Relaxed point defects in AuCu2PS4 (I-42m)

Each is one defect in a periodic cell, named by the atoms that it adds and removes. Nearby atoms may have rearranged, and its site needn't be the most stable one. Unless it was free, the lattice is the bulk crystal's, which may come from another functional.

Cu in place of one P atom (Au6Cu13P5S24, charge -4), loosely relaxed in r2SCAN:
48
Lattice="2.7108 -8.1324 -4.9746 2.7108 8.1324 -4.9746 8.1324 -2.7108 4.9746" pbc="T T T"
Au 5.775 -0.282 -9.587
Cu 5.523 -2.617 -7.691
Cu 7.963 0.015 -7.534
S 4.391 1.217 -6.708
S 4.281 -4.335 -6.397
S 6.626 -1.271 -6.296
Au 8.214 -2.832 -5.697
Au 2.867 1.633 -5.052
P 5.435 -5.418 -4.983
Cu 5.358 0.111 -4.995
P 10.72 0.078 -5.008
P 5.412 5.321 -5.034
Au 3.672 -2.681 -4.906
Au 8.266 2.694 -4.232
S 4.207 4.143 -3.892
S 9.521 -1.068 -3.823
S 4.154 -6.45 -3.708
S 6.55 -4.21 -3.738
S 11.904 -4.194 -3.611
S 6.62 1.236 -3.58
S 4.186 -1.024 -3.424
Cu 2.537 -5.073 -2.682
Cu 5.37 -2.684 -2.476
Cu 10.672 -2.545 -2.511
Cu 10.686 2.57 -2.474
Cu 5.306 2.708 -2.507
Cu 8 -5.33 -2.404
Cu 2.573 0.073 -2.365
Cu 8.228 0.205 -2.439
S 6.857 -6.973 -1.364
S 7.031 -1.557 -1.367
S 1.455 -1.654 -1.277
S 7.096 3.765 -1.306
S 3.884 -3.944 -1.236
S 9.308 -3.897 -1.208
S 3.883 1.516 -1.174
S 9.271 -9.314 -1.093
S 9.423 1.424 -0.929
P 8.134 -2.711 -0.057
P 8.179 2.681 0.064
Au 5.733 -0.203 0.209
S 9.199 -6.715 0.978
S 3.855 -1.485 1.13
S 6.973 -3.729 1.344
S 9.205 -1.487 1.334
S 6.835 1.615 1.315
Cu 5.305 -2.506 2.533
Cu 7.935 0.033 2.527

Cu in place of one P atom (Au6Cu13P5S24, charge -3, atomic moments summing to 0.9 μB), loosely relaxed in r2SCAN:
48
Lattice="2.7108 -8.1324 -4.9746 2.7108 8.1324 -4.9746 8.1324 -2.7108 4.9746" pbc="T T T"
Cu 5.473 -2.673 -7.675
Cu 7.966 -0.012 -7.545
S 4.397 1.28 -6.719
S 4.29 -4.299 -6.372
S 6.551 -1.254 -6.354
Au 8.028 -2.804 -5.427
Au 2.878 1.664 -5.052
P 5.46 -5.413 -5.031
Cu 5.32 0.1 -5.044
P 5.437 5.338 -5.018
Au 3.321 -2.872 -4.721
Au 3.054 7.84 -4.639
Au 8.285 2.641 -4.339
S 4.219 4.164 -3.877
S 9.542 -1.08 -3.828
S 4.193 -6.461 -3.748
S 6.565 -4.215 -3.726
S 11.908 -4.195 -3.666
S 6.608 1.245 -3.592
S 4.22 -1.13 -3.518
Cu 2.635 -5.061 -2.69
Cu 5.392 -2.699 -2.459
Cu 10.709 -2.531 -2.515
Cu 8.187 0.163 -2.455
Cu 10.676 2.626 -2.474
Cu 5.372 2.749 -2.493
Cu 8.029 -5.339 -2.403
Cu 2.655 0.031 -2.409
S 6.865 -6.962 -1.332
S 1.514 -1.637 -1.293
S 7.041 -1.556 -1.345
S 7 3.894 -1.268
S 3.941 -3.938 -1.187
S 9.338 -3.888 -1.217
S 3.919 1.519 -1.205
S 9.309 -9.297 -1.114
S 9.384 1.47 -0.996
P 8.048 -8.065 -0.049
P 8.16 -2.714 -0.045
P 8.136 2.719 0.01
Au 5.704 -0.23 0.217
S 9.21 -6.715 1.037
S 3.853 -1.472 1.2
S 6.959 -3.756 1.319
S 9.23 -1.488 1.348
S 6.841 1.619 1.279
Cu 5.364 -2.533 2.535
Cu 7.97 0.076 2.514

Au in place of one S atom (Au7Cu12P6S23, charge +1), loosely relaxed in r2SCAN:
48
Lattice="2.7108 -8.1324 -4.9746 2.7108 8.1324 -4.9746 8.1324 -2.7108 4.9746" pbc="T T T"
Cu 5.336 -2.621 -7.53
Cu 8.286 -0.348 -7.244
Cu 5.047 2.872 -7.147
S 4.281 0.967 -6.411
S 4.324 -4.28 -6.314
S 6.594 -1.275 -6.201
Au 8.412 -2.56 -5.075
P 5.456 -5.421 -4.97
P 5.478 -0.024 -4.969
Au 3.246 2.541 -4.91
Au 2.77 7.282 -4.932
Au 2.998 -3.002 -4.722
S 6.631 1.262 -3.852
S 6.624 -4.162 -3.793
Au 4.053 -6.751 -3.686
S 4.226 -1.133 -3.721
S 4.235 4.347 -3.703
S 11.821 -4.161 -3.608
S 9.625 -0.986 -3.612
Cu 2.712 0.21 -2.616
Cu 5.386 2.714 -2.583
Cu 5.357 -2.768 -2.521
Cu 10.538 -2.671 -2.47
Cu 8.014 -5.306 -2.435
Cu 7.974 0.163 -2.385
Cu 10.76 2.834 -2.367
Cu 8.079 5.588 -2.309
S 1.748 -1.501 -1.377
S 6.95 -6.983 -1.286
S 6.919 -1.551 -1.308
S 3.935 1.542 -1.262
S 6.925 3.875 -1.292
S 3.925 -3.981 -1.202
S 9.375 -9.271 -1.064
S 9.268 -3.902 -1.101
S 9.29 1.573 -1.142
Au 5.663 0.184 -0.26
P 8.16 -8.075 0.049
Au 5.875 -5.259 -0.032
P 2.826 -2.703 -0.003
P 8.152 -2.615 0.02
P 8.057 2.711 0.018
S 3.994 -1.481 1.172
S 9.31 -1.337 1.192
S 9.267 -6.784 1.309
S 6.892 1.619 1.336
S 6.955 -3.679 1.382
Cu 8.057 0.07 2.555

Au in place of one S atom (Au7Cu12P6S23, charge -1), loosely relaxed in r2SCAN:
48
Lattice="2.7108 -8.1324 -4.9746 2.7108 8.1324 -4.9746 8.1324 -2.7108 4.9746" pbc="T T T"
Au 6.009 -0.351 -9.211
Cu 5.291 -2.421 -7.565
Cu 7.935 -0.306 -7.306
Cu 4.913 2.81 -7.133
S 4.274 -4.113 -6.489
S 4.089 0.938 -6.243
S 6.524 -1.352 -5.902
P 5.406 -5.163 -5.023
Au 2.997 -2.751 -4.995
P 5.379 -0.06 -4.874
Au 8.671 -2.865 -4.768
Au 3.405 2.683 -4.849
S 11.896 -4.112 -3.898
S 6.74 -3.975 -3.846
S 6.529 1.23 -3.756
S 9.664 -1.013 -3.671
S 4.117 -1.112 -3.578
S 4.239 4.456 -3.592
Au 4.343 -6.293 -3.303
Cu 10.582 -2.806 -2.596
Cu 7.999 -5.324 -2.519
Cu 5.395 -2.664 -2.51
Cu 8.057 0.151 -2.474
Cu 5.257 2.697 -2.542
Cu 10.786 2.724 -2.505
Cu 2.628 0.181 -2.419
S 7.01 3.809 -1.455
S 6.988 -7.125 -1.41
S 3.832 -3.922 -1.319
S 1.575 -1.556 -1.294
S 7.009 -1.562 -1.324
S 9.277 -3.969 -1.17
S 9.358 1.486 -1.171
S 9.446 -9.337 -1.099
S 3.849 1.626 -1.147
Au 5.557 -5.418 -0.659
P 8.107 2.692 -0.094
P 8.225 -8.122 -0.013
P 2.754 -2.658 -0.011
P 8.145 -2.716 0.014
Au 5.649 -0.236 0.249
S 9.354 -6.847 1.202
S 6.905 -3.897 1.197
S 9.271 -1.462 1.211
S 6.865 1.6 1.209
S 3.925 -1.512 1.299
Cu 8.043 0.056 2.442
Cu 5.538 -2.619 2.528

Au in place of one S atom (Au7Cu12P6S23, charge -3), loosely relaxed in r2SCAN:
48
Lattice="2.7108 -8.1324 -4.9746 2.7108 8.1324 -4.9746 8.1324 -2.7108 4.9746" pbc="T T T"
Au 5.532 0.124 -9.536
Cu 5.496 -2.303 -7.564
Cu 7.131 -0.212 -7.601
Cu 4.83 2.706 -7.029
S 4.538 -4.134 -6.507
S 3.968 0.945 -6.017
S 6.528 -1.271 -5.807
Au 8.044 2.057 -5.631
P 5.657 -5.376 -5.097
Au 2.878 -3.677 -4.965
Au 3.198 2.921 -4.897
P 5.287 -0.066 -4.756
Au 8.737 -2.816 -4.689
S 6.896 -4.1 -3.883
S 11.907 -4.158 -3.776
S 6.549 1.247 -3.718
S 9.746 -0.992 -3.637
S 4.316 4.555 -3.635
Au 4.12 -6.019 -3.514
S 4.141 -1.226 -3.547
Cu 5.473 -2.801 -2.573
Cu 5.437 2.897 -2.58
Cu 8.257 -5.301 -2.505
Cu 10.604 -2.837 -2.481
Cu 8.097 0.175 -2.46
Cu 2.676 0.129 -2.408
S 4.088 -4.364 -1.696
S 7.272 -7.076 -1.383
S 7.033 -1.555 -1.35
S 7.131 3.902 -1.426
S 4.102 1.576 -1.336
S 9.487 -9.336 -1.162
S 1.522 -1.413 -1.189
S 9.385 1.551 -1.174
S 9.325 -3.957 -1.008
P 8.311 -8.094 0.018
P 2.927 -2.49 0.008
P 8.12 2.706 -0.026
P 8.148 -2.684 0.072
Au 5.405 -0.699 0.106
S 6.903 1.506 1.111
S 6.83 -3.791 1.2
S 9.326 -1.434 1.231
S 9.222 -6.794 1.441
S 3.61 -1.151 1.576
Cu 5.435 -2.355 2.353
Cu 8.166 0.126 2.476
Cu 8.02 -5.142 2.592

Au in place of one S atom (Au7Cu12P6S23, charge -2, atomic moments summing to 0.8 μB), loosely relaxed in r2SCAN:
48
Lattice="2.7108 -8.1324 -4.9746 2.7108 8.1324 -4.9746 8.1324 -2.7108 4.9746" pbc="T T T"
Au 5.566 0.082 -9.601
Cu 7.194 -0.205 -7.668
Cu 5.413 -2.259 -7.528
Cu 4.825 2.811 -6.998
S 4.524 -4.122 -6.472
S 4.053 0.931 -6.145
S 6.587 -1.244 -5.855
Au 8.003 2.137 -5.61
P 5.665 -5.302 -5.063
Au 2.831 -3.655 -4.989
Au 8.722 -2.821 -4.77
P 5.344 -0.05 -4.789
Au 3.369 2.709 -4.748
S 6.889 -4.068 -3.843
S 11.886 -4.117 -3.789
S 9.692 -1 -3.652
S 6.566 1.265 -3.704
S 4.166 -1.184 -3.588
S 4.202 4.525 -3.562
Au 4.089 -6.009 -3.529
Cu 5.36 2.831 -2.552
Cu 8.252 -5.302 -2.486
Cu 10.545 -2.81 -2.521
Cu 5.516 -2.684 -2.541
Cu 2.709 0.123 -2.39
Cu 8.136 0.219 -2.444
S 4.114 -4.305 -1.797
S 7.199 -7.058 -1.401
S 7.087 3.88 -1.441
S 7.097 -1.514 -1.337
S 9.455 -9.319 -1.168
S 1.59 -1.483 -1.214
S 4.072 1.552 -1.213
S 9.406 1.571 -1.146
S 9.354 -3.954 -1.009
P 8.238 -8.1 -0.008
P 8.12 2.708 -0.041
P 8.189 -2.683 0.082
P 2.855 -2.62 0.062
Au 5.399 -0.824 0.079
S 6.904 1.533 1.116
S 6.869 -3.793 1.195
S 9.349 -1.425 1.267
S 9.172 -6.797 1.402
S 3.623 -1.24 1.54
Cu 5.438 -2.431 2.402
Cu 8.141 0.15 2.49
Cu 8.032 -5.148 2.594

P in place of one S atom (Au6Cu12P7S23, charge -1), loosely relaxed in r2SCAN:
48
Lattice="2.7108 -8.1324 -4.9746 2.7108 8.1324 -4.9746 8.1324 -2.7108 4.9746" pbc="T T T"
Cu 5.376 -2.562 -7.533
Cu 7.984 0.037 -7.508
S 4.327 -4.247 -6.36
S 4.266 1.146 -6.347
S 6.615 -1.217 -6.144
P 5.404 -0.011 -5.051
P 5.404 -5.469 -4.989
Au 2.959 -3.045 -4.755
Au 8.383 -2.993 -4.727
Au 2.955 2.452 -4.744
Au 8.384 2.481 -4.747
S 11.991 -4.16 -3.829
S 4.158 -1.12 -3.763
S 6.543 -4.165 -3.726
S 9.612 -1.119 -3.746
S 6.516 1.229 -3.742
S 4.187 4.313 -3.744
P 4.155 -6.522 -3.638
Cu 2.703 -5.226 -2.584
Cu 8.082 -5.319 -2.513
Cu 5.297 -2.651 -2.515
Cu 10.754 -2.717 -2.535
Cu 2.643 0.099 -2.509
Cu 8.093 0.119 -2.54
Cu 5.295 2.747 -2.505
Cu 10.625 2.734 -2.535
S 6.955 -7.002 -1.365
S 1.544 -1.639 -1.409
S 6.974 -1.545 -1.359
S 6.992 3.843 -1.39
S 9.321 -9.317 -1.2
S 3.919 -3.921 -1.18
S 9.329 -3.918 -1.182
S 3.912 1.495 -1.209
S 9.317 1.484 -1.171
P 8.128 -8.129 -0.073
P 2.717 -2.721 -0.067
P 8.146 -2.69 -0.073
P 8.127 2.712 -0.052
Au 5.574 -0.217 0.166
Au 0.515 -0.112 0.185
S 6.884 -3.783 1.219
S 6.882 1.588 1.221
S 9.197 -6.863 1.257
S 3.806 -1.483 1.259
S 9.217 -1.453 1.264
Cu 5.377 -2.58 2.471
Cu 8.037 0.115 2.532

P in place of one Cu atom (Au6Cu11P7S24, charge +2), loosely relaxed in r2SCAN:
48
Lattice="2.7108 -8.1324 -4.9746 2.7108 8.1324 -4.9746 8.1324 -2.7108 4.9746" pbc="T T T"
Au 5.693 -0.278 -9.577
Cu 5.425 -2.597 -7.457
Cu 7.922 0.212 -7.364
P 4.769 2.686 -7.072
S 3.771 0.91 -6.741
S 4.22 -4.21 -6.282
S 6.627 -1.179 -6.1
Au 3.2 2.576 -5.135
P 5.332 -5.421 -5.008
Au 8.177 -3.624 -4.979
P 5.517 -0.081 -4.837
Au 8.318 2.527 -4.781
Au 2.88 -2.9 -4.68
S 9.406 -1.121 -4.099
S 11.954 -4.247 -3.766
S 4.071 -6.485 -3.706
S 4.194 4.29 -3.728
S 6.382 -4.178 -3.625
S 4.191 -1.112 -3.636
S 6.547 1.254 -3.632
Cu 10.254 -2.867 -3.014
Cu 8.179 -5.298 -2.671
Cu 8.272 0.147 -2.622
Cu 2.672 0.151 -2.43
Cu 5.338 2.816 -2.393
Cu 5.383 -2.515 -2.343
S 7.166 3.913 -1.465
S 7.023 -6.839 -1.377
S 7.159 -1.484 -1.355
S 1.623 -1.53 -1.28
S 9.413 1.519 -1.272
S 9.418 -9.261 -1.211
S 9.376 -3.978 -1.205
S 3.884 1.543 -1.115
S 4.142 -3.726 -0.951
P 8.059 -8.173 -0.201
P 8.273 -2.678 -0.068
P 8.185 2.649 -0.12
P 2.796 -2.631 0.049
Au 5.616 -0.497 0.243
S 6.929 1.522 1.103
S 7.042 -3.768 1.234
S 9.459 -1.392 1.159
S 9.213 -6.947 1.304
S 3.753 -1.371 1.441
Cu 5.551 -2.446 2.347
Cu 8.141 0.05 2.385
Cu 8.13 -5.306 2.488
